Relaxed structures from a DFT study of cyclo[CCHCHCHCH] adsorbed on Si-terminated tetragonal MoSi2(112)

They can include metastable forms and reference structures, such as a clean host or a free molecule. Learned potentials proposed many of the starting structures, and made any amorphous part.

A slab (C5H4Mo24Si60), relaxed in rev-vdW-DF2 with the first 48 atoms held:
93
Lattice="12.8556 0 0 -3.222 9.6417 0 0 0 25" pbc="T T F"
Si 3.178 3.18 6
Si 9.606 3.18 6
Si -0.039 6.394 6
Si 6.389 6.394 6
Si 3.172 9.608 6
Si 9.6 9.608 6
Si 5.609 2.397 6.673
Si 12.036 2.397 6.673
Si 2.392 5.611 6.673
Si 8.82 5.611 6.673
Si -0.825 8.825 6.673
Si 5.603 8.825 6.673
Mo 1.581 1.583 7.321
Mo 8.009 1.583 7.321
Mo 4.793 4.797 7.321
Mo 11.22 4.797 7.321
Mo 1.576 8.011 7.321
Mo 8.004 8.011 7.321
Si 3.982 0.769 7.968
Si 10.41 0.769 7.968
Si 0.765 3.983 7.968
Si 7.193 3.983 7.968
Si 3.977 7.197 7.968
Si 10.404 7.197 7.968
Si 3.196 3.199 8.641
Si 9.624 3.199 8.641
Si -0.02 6.413 8.641
Si 6.407 6.413 8.641
Si 3.191 9.627 8.641
Si 9.619 9.627 8.641
Mo 5.597 2.385 9.289
Mo 12.024 2.385 9.289
Mo 2.38 5.599 9.289
Mo 8.808 5.599 9.289
Mo -0.836 8.813 9.289
Mo 5.591 8.813 9.289
Si 1.57 1.571 9.937
Si 7.997 1.571 9.937
Si 4.781 4.785 9.937
Si 11.209 4.785 9.937
Si 1.564 7.999 9.937
Si 7.992 7.999 9.937
Si 4 0.787 10.609
Si 10.428 0.787 10.609
Si 0.784 4.001 10.609
Si 7.212 4.001 10.609
Si 3.995 7.215 10.609
Si 10.423 7.215 10.609
Mo 3.189 3.197 11.268
Mo 9.614 3.187 11.283
Mo -0.032 6.415 11.255
Mo 6.396 6.401 11.255
Mo 3.195 9.625 11.287
Mo 9.601 9.617 11.289
Si 2.393 5.621 11.844
Si 5.654 8.785 11.802
Si 5.605 2.395 11.853
Si 12.054 2.37 11.9
Si 8.81 5.622 11.862
Si -0.833 8.842 11.859
Si 11.21 4.837 12.636
Si 7.99 1.644 12.652
Si 4.78 4.813 12.708
Si 1.56 8.006 12.674
Si 7.99 8.019 12.725
Si 1.541 1.581 12.812
Mo 0.788 4.052 13.149
Mo 4.013 0.82 13.158
Mo 10.421 0.825 13.218
Mo 7.231 4.031 13.179
Mo -2.409 7.212 13.155
Mo 4.005 7.234 13.177
Si 3.121 3.208 13.867
Si 9.529 3.216 13.877
Si -0.041 6.418 13.853
Si 6.358 6.459 13.857
Si -3.069 9.517 13.928
Si 2.999 9.633 13.905
Si 5.267 9.255 14.144
Si 5.479 2.65 14.329
Si 2.39 5.704 14.317
Si 11.797 2.911 14.4
Si 8.716 5.821 14.361
Si -0.688 8.805 14.364
C 11.841 0.574 15.197
H 7.228 8.556 15.656
C 7.423 9.628 15.733
C 12.083 1.839 16.001
H 0.254 2.026 16.345
C 10.169 0.815 16.827
C 11.007 1.875 16.995
H 9.272 0.609 17.411
H 10.901 2.664 17.74

A slab (C5H4Mo24Si60), relaxed in rev-vdW-DF2 with the first 48 atoms held:
93
Lattice="12.8556 0 0 -3.222 9.6417 0 0 0 25" pbc="T T F"
Si 3.178 3.18 6
Si 9.606 3.18 6
Si -0.039 6.394 6
Si 6.389 6.394 6
Si 3.172 9.608 6
Si 9.6 9.608 6
Si 5.609 2.397 6.673
Si 12.036 2.397 6.673
Si 2.392 5.611 6.673
Si 8.82 5.611 6.673
Si -0.825 8.825 6.673
Si 5.603 8.825 6.673
Mo 1.581 1.583 7.321
Mo 8.009 1.583 7.321
Mo 4.793 4.797 7.321
Mo 11.22 4.797 7.321
Mo 1.576 8.011 7.321
Mo 8.004 8.011 7.321
Si 3.982 0.769 7.968
Si 10.41 0.769 7.968
Si 0.765 3.983 7.968
Si 7.193 3.983 7.968
Si 3.977 7.197 7.968
Si 10.404 7.197 7.968
Si 3.196 3.199 8.641
Si 9.624 3.199 8.641
Si -0.02 6.413 8.641
Si 6.407 6.413 8.641
Si 3.191 9.627 8.641
Si 9.619 9.627 8.641
Mo 5.597 2.385 9.289
Mo 12.024 2.385 9.289
Mo 2.38 5.599 9.289
Mo 8.808 5.599 9.289
Mo -0.836 8.813 9.289
Mo 5.591 8.813 9.289
Si 1.57 1.571 9.937
Si 7.997 1.571 9.937
Si 4.781 4.785 9.937
Si 11.209 4.785 9.937
Si 1.564 7.999 9.937
Si 7.992 7.999 9.937
Si 4 0.787 10.609
Si 10.428 0.787 10.609
Si 0.784 4.001 10.609
Si 7.212 4.001 10.609
Si 3.995 7.215 10.609
Si 10.423 7.215 10.609
Mo 6.402 6.396 11.229
Mo 3.191 3.187 11.273
Mo 9.613 3.194 11.271
Mo -0.027 6.4 11.263
Mo 3.184 9.623 11.264
Mo 9.612 9.616 11.266
Si 5.607 2.411 11.857
Si 12.034 2.399 11.853
Si 2.4 5.612 11.854
Si 8.813 5.612 11.886
Si -0.825 8.824 11.852
Si 5.607 8.828 11.859
Si 1.59 1.566 12.733
Si 8.019 1.572 12.701
Si 11.247 4.808 12.694
Si 1.581 7.994 12.736
Si 8.04 8.015 12.697
Si 4.793 4.768 12.768
Mo 4.013 0.802 13.18
Mo 10.449 0.808 13.178
Mo 0.804 4.022 13.174
Mo 7.221 4.029 13.214
Mo -2.407 7.226 13.188
Mo 4.028 7.233 13.167
Si 6.477 6.415 13.734
Si 9.65 3.149 13.849
Si 3.24 9.551 13.843
Si 3.22 3.164 13.875
Si 0 6.368 13.866
Si 9.639 9.561 13.873
Si -0.581 2.281 14.328
Si 2.556 5.564 14.342
Si -0.642 8.75 14.32
Si 5.838 2.164 14.373
Si 5.849 8.702 14.367
Si 9.115 5.422 14.497
C 6.916 3.09 15.582
C 6.929 4.506 15.738
H 6.026 5.111 15.818
C 8.145 2.599 16.218
H 8.424 1.548 16.269
C 8.24 4.918 16.322
C 8.875 3.654 16.702
H 8.285 5.786 16.987
H 9.847 3.582 17.189

A slab (C5H4Mo24Si60), relaxed in rev-vdW-DF2 with the first 48 atoms held:
93
Lattice="12.8556 0 0 -3.222 9.6417 0 0 0 25" pbc="T T F"
Si 3.178 3.18 6
Si 9.606 3.18 6
Si -0.039 6.394 6
Si 6.389 6.394 6
Si 3.172 9.608 6
Si 9.6 9.608 6
Si 5.609 2.397 6.673
Si 12.036 2.397 6.673
Si 2.392 5.611 6.673
Si 8.82 5.611 6.673
Si -0.825 8.825 6.673
Si 5.603 8.825 6.673
Mo 1.581 1.583 7.321
Mo 8.009 1.583 7.321
Mo 4.793 4.797 7.321
Mo 11.22 4.797 7.321
Mo 1.576 8.011 7.321
Mo 8.004 8.011 7.321
Si 3.982 0.769 7.968
Si 10.41 0.769 7.968
Si 0.765 3.983 7.968
Si 7.193 3.983 7.968
Si 3.977 7.197 7.968
Si 10.404 7.197 7.968
Si 3.196 3.199 8.641
Si 9.624 3.199 8.641
Si -0.02 6.413 8.641
Si 6.407 6.413 8.641
Si 3.191 9.627 8.641
Si 9.619 9.627 8.641
Mo 5.597 2.385 9.289
Mo 12.024 2.385 9.289
Mo 2.38 5.599 9.289
Mo 8.808 5.599 9.289
Mo -0.836 8.813 9.289
Mo 5.591 8.813 9.289
Si 1.57 1.571 9.937
Si 7.997 1.571 9.937
Si 4.781 4.785 9.937
Si 11.209 4.785 9.937
Si 1.564 7.999 9.937
Si 7.992 7.999 9.937
Si 4 0.787 10.609
Si 10.428 0.787 10.609
Si 0.784 4.001 10.609
Si 7.212 4.001 10.609
Si 3.995 7.215 10.609
Si 10.423 7.215 10.609
Mo -0.027 6.396 11.247
Mo 3.188 3.189 11.28
Mo 9.618 3.187 11.271
Mo 6.397 6.398 11.262
Mo 3.185 9.615 11.267
Mo 9.611 9.62 11.257
Si 2.36 5.622 11.85
Si 5.607 8.831 11.847
Si 5.591 2.395 11.864
Si 12.031 2.415 11.851
Si 8.827 5.614 11.852
Si -0.818 8.826 11.86
Si 1.595 1.569 12.645
Si 4.86 4.784 12.636
Si 8.017 1.57 12.736
Si 1.607 8.001 12.719
Si 8.013 7.991 12.738
Si 11.226 4.764 12.762
Mo 4.027 0.804 13.176
Mo 10.447 0.805 13.177
Mo 0.787 4.029 13.194
Mo 7.237 4.022 13.179
Mo -2.4 7.229 13.165
Mo 4.038 7.24 13.168
Si 0.036 6.362 13.801
Si -3.174 9.527 13.832
Si 9.656 3.147 13.873
Si 6.441 6.368 13.859
Si 3.218 9.573 13.869
Si 3.022 2.935 14.198
Si 2.885 5.311 14.241
Si -0.534 2.118 14.337
Si 5.806 2.307 14.332
Si 9.033 5.522 14.338
Si 5.806 8.742 14.317
Si -0.508 8.643 14.354
C 0.547 3.029 15.542
C 1.912 2.561 15.953
H 2.104 1.497 16.113
C 0.382 4.305 16.129
H -0.53 4.901 16.07
C 2.419 3.562 16.854
C 1.535 4.633 16.904
H 3.382 3.504 17.36
H 1.679 5.561 17.453

A slab (C5H4Mo24Si60), relaxed in rev-vdW-DF2 with the first 48 atoms held:
93
Lattice="12.8556 0 0 -3.222 9.6417 0 0 0 25" pbc="T T F"
Si 3.178 3.18 6
Si 9.606 3.18 6
Si -0.039 6.394 6
Si 6.389 6.394 6
Si 3.172 9.608 6
Si 9.6 9.608 6
Si 5.609 2.397 6.673
Si 12.036 2.397 6.673
Si 2.392 5.611 6.673
Si 8.82 5.611 6.673
Si -0.825 8.825 6.673
Si 5.603 8.825 6.673
Mo 1.581 1.583 7.321
Mo 8.009 1.583 7.321
Mo 4.793 4.797 7.321
Mo 11.22 4.797 7.321
Mo 1.576 8.011 7.321
Mo 8.004 8.011 7.321
Si 3.982 0.769 7.968
Si 10.41 0.769 7.968
Si 0.765 3.983 7.968
Si 7.193 3.983 7.968
Si 3.977 7.197 7.968
Si 10.404 7.197 7.968
Si 3.196 3.199 8.641
Si 9.624 3.199 8.641
Si -0.02 6.413 8.641
Si 6.407 6.413 8.641
Si 3.191 9.627 8.641
Si 9.619 9.627 8.641
Mo 5.597 2.385 9.289
Mo 12.024 2.385 9.289
Mo 2.38 5.599 9.289
Mo 8.808 5.599 9.289
Mo -0.836 8.813 9.289
Mo 5.591 8.813 9.289
Si 1.57 1.571 9.937
Si 7.997 1.571 9.937
Si 4.781 4.785 9.937
Si 11.209 4.785 9.937
Si 1.564 7.999 9.937
Si 7.992 7.999 9.937
Si 4 0.787 10.609
Si 10.428 0.787 10.609
Si 0.784 4.001 10.609
Si 7.212 4.001 10.609
Si 3.995 7.215 10.609
Si 10.423 7.215 10.609
Mo 3.181 3.189 11.233
Mo 9.621 3.191 11.266
Mo -0.025 6.4 11.269
Mo 6.397 6.409 11.266
Mo 3.179 9.621 11.261
Mo 9.607 9.623 11.27
Si 5.603 2.407 11.853
Si 12.051 2.395 11.858
Si 2.395 5.6 11.885
Si 8.83 5.606 11.853
Si -0.825 8.831 11.859
Si 5.601 8.826 11.851
Si 7.993 1.586 12.727
Si 4.796 4.832 12.717
Si 11.216 4.807 12.703
Si 1.583 8.033 12.696
Si 7.989 8.022 12.72
Si 1.556 1.586 12.771
Mo 4.018 0.804 13.164
Mo 10.441 0.8 13.181
Mo 0.812 4.006 13.213
Mo 7.226 4.032 13.174
Mo -2.404 7.236 13.176
Mo 4.006 7.249 13.188
Si 9.543 3.247 13.848
Si 3.246 3.252 13.753
Si -0.048 6.437 13.846
Si 12.801 0.021 13.865
Si 6.337 6.432 13.872
Si 3.154 9.637 13.859
Si 8.687 5.883 14.332
Si 5.551 8.984 14.323
Si 5.643 2.463 14.353
Si 11.797 2.636 14.373
Si -0.902 9.015 14.352
Si 2.242 5.855 14.492
C -0.124 3.701 15.583
C 1.293 3.698 15.727
H 1.889 2.788 15.797
C -0.598 4.933 16.226
C 1.722 5.003 16.316
H -1.646 5.223 16.286
C 0.467 5.65 16.705
H 2.592 5.033 16.981
H 0.409 6.622 17.195

A slab (C5H4Mo24Si60), relaxed in rev-vdW-DF2 with the first 48 atoms held:
93
Lattice="12.8556 0 0 -3.222 9.6417 0 0 0 25" pbc="T T F"
Si 3.178 3.18 6
Si 9.606 3.18 6
Si -0.039 6.394 6
Si 6.389 6.394 6
Si 3.172 9.608 6
Si 9.6 9.608 6
Si 5.609 2.397 6.673
Si 12.036 2.397 6.673
Si 2.392 5.611 6.673
Si 8.82 5.611 6.673
Si -0.825 8.825 6.673
Si 5.603 8.825 6.673
Mo 1.581 1.583 7.321
Mo 8.009 1.583 7.321
Mo 4.793 4.797 7.321
Mo 11.22 4.797 7.321
Mo 1.576 8.011 7.321
Mo 8.004 8.011 7.321
Si 3.982 0.769 7.968
Si 10.41 0.769 7.968
Si 0.765 3.983 7.968
Si 7.193 3.983 7.968
Si 3.977 7.197 7.968
Si 10.404 7.197 7.968
Si 3.196 3.199 8.641
Si 9.624 3.199 8.641
Si -0.02 6.413 8.641
Si 6.407 6.413 8.641
Si 3.191 9.627 8.641
Si 9.619 9.627 8.641
Mo 5.597 2.385 9.289
Mo 12.024 2.385 9.289
Mo 2.38 5.599 9.289
Mo 8.808 5.599 9.289
Mo -0.836 8.813 9.289
Mo 5.591 8.813 9.289
Si 1.57 1.571 9.937
Si 7.997 1.571 9.937
Si 4.781 4.785 9.937
Si 11.209 4.785 9.937
Si 1.564 7.999 9.937
Si 7.992 7.999 9.937
Si 4 0.787 10.609
Si 10.428 0.787 10.609
Si 0.784 4.001 10.609
Si 7.212 4.001 10.609
Si 3.995 7.215 10.609
Si 10.423 7.215 10.609
Mo 3.205 3.207 11.236
Mo 6.402 6.404 11.25
Mo 9.611 3.2 11.263
Mo -0.039 6.396 11.265
Mo -3.217 9.626 11.31
Mo 3.184 9.616 11.27
Si 11.971 2.452 11.844
Si 8.808 5.618 11.845
Si 5.607 2.402 11.853
Si 2.399 5.612 11.856
Si -0.773 8.754 11.858
Si 5.589 8.827 11.861
Si 1.687 1.679 12.49
Si 7.992 7.991 12.558
Si 8.016 1.557 12.736
Si 4.785 4.791 12.793
Si 11.249 4.763 12.76
Si 1.537 8.012 12.821
Mo 10.445 0.753 13.12
Mo 3.992 0.816 13.162
Mo 0.814 3.992 13.156
Mo 7.234 4.009 13.171
Mo 4.005 7.226 13.168
Mo 10.388 7.234 13.204
Si 6.41 6.353 13.828
Si 9.662 3.02 13.905
Si 3.204 3.215 13.859
Si -0.115 6.412 13.908
Si 3.202 9.568 13.877
Si -0.207 1.72 14.06
Si -1.486 9.448 14.093
Si 5.735 2.339 14.311
Si 9.148 5.346 14.277
Si 2.311 5.763 14.311
Si 5.842 8.689 14.459
Si 8.849 8.914 14.607
C 7.927 8.43 16.162
C 6.476 8.827 16.327
H 9.519 0.253 16.54
C 8.14 7.35 16.99
H 9.073 6.787 17.056
C 5.936 7.877 17.313
C 6.925 7.009 17.689
H 4.907 7.886 17.669
H 6.816 6.176 18.383
